Relaxed structures: In0.125Al0.875As/AlAs on AlAs0.875Sb0.125(001)

Each layer is strained to the substrate's lattice, and an alloy is one quasirandom cell.

A superlattice of the two layers (Al44As48In4), relaxed in r2SCAN:
96
Lattice="8.1006 0 0 0 8.1006 0 0 0 33.9292" pbc="T T T"
Al 0.022 4.069 0.713
Al 4.03 4.069 0.719
In 0.026 8.084 0.711
Al 4.027 8.083 0.716
As 6.079 4.154 2.069
As 2.025 4.053 2.167
As 5.979 8 2.155
As 2.124 0.001 2.253
Al 2.04 2.043 3.611
In 6.063 2.047 3.6
Al 2.039 6.06 3.612
Al 6.062 6.057 3.607
As -0.001 6.075 5.009
As 4.052 6.063 5.031
As 0.095 2.026 5.091
As 3.955 2.033 5.114
Al 0.014 4.066 6.449
Al 4.039 4.065 6.452
Al 0.013 8.085 6.451
Al 4.038 8.083 6.455
As 6.076 0 7.85
As 6.066 4.05 7.829
As 2.037 4.062 7.85
As 2.025 8.091 7.871
Al 6.06 2.038 9.249
Al 2.04 6.064 9.248
Al 6.058 6.063 9.245
Al 2.041 2.039 9.251
As 0.001 2.12 10.609
As 0.008 5.981 10.586
As 4.05 2.024 10.691
As 4.038 6.077 10.669
Al 0.018 4.064 12.089
Al 4.035 4.064 12.088
In 0.021 8.089 12.1
Al 4.032 8.088 12.093
As 6.077 4.148 13.448
As 2.028 4.05 13.534
As 5.974 8.004 13.546
As 2.129 0.003 13.631
Al 2.044 2.047 14.987
In 6.058 2.051 14.991
Al 2.043 6.055 14.982
Al 6.058 6.052 14.984
As 0.002 6.071 16.373
As 4.049 6.052 16.412
As 0.101 2.028 16.466
As 3.949 2.043 16.507
Al 0.018 4.07 17.821
Al 0.017 8.079 17.812
Al 4.034 8.078 17.824
Al 4.033 4.069 17.862
As 6.086 4.053 19.215
As 2.022 8.079 19.239
As 6.079 8.096 19.2
As 2.015 4.071 19.255
Al 2.022 2.021 20.618
Al 6.079 2.021 20.608
Al 6.079 6.078 20.616
Al 2.021 6.078 20.656
As 4.054 2.024 22.011
As 8.098 2.023 22.016
As 4.06 6.076 22.027
As 8.09 6.077 22.032
Al 4.054 0.003 23.417
Al 8.097 0.003 23.419
Al 4.054 4.047 23.418
Al 8.097 4.046 23.419
As 2.023 0 24.811
As 6.077 0.001 24.815
As 2.025 4.049 24.815
As 6.076 4.048 24.82
Al 2.022 2.021 26.212
Al 6.078 2.021 26.212
Al 2.022 6.078 26.212
Al 6.078 6.078 26.213
As 4.052 2.015 27.599
As 8.098 2.022 27.615
As 4.051 6.085 27.604
As 8.1 6.078 27.62
Al 4.053 0.003 29.015
Al 8.097 0.003 29.023
Al 4.053 4.047 28.975
Al 8.097 4.047 29.012
As 2.028 0.01 30.415
As 6.071 0.003 30.431
As 2.045 4.04 30.375
As 6.053 4.047 30.392
Al 2.045 2.043 31.809
Al 6.054 2.043 31.819
Al 2.043 6.058 31.769
Al 6.053 6.059 31.807
As 0.018 5.975 33.124
As 0.003 2.125 33.164
As 4.026 6.074 33.218
As 4.045 2.027 33.258
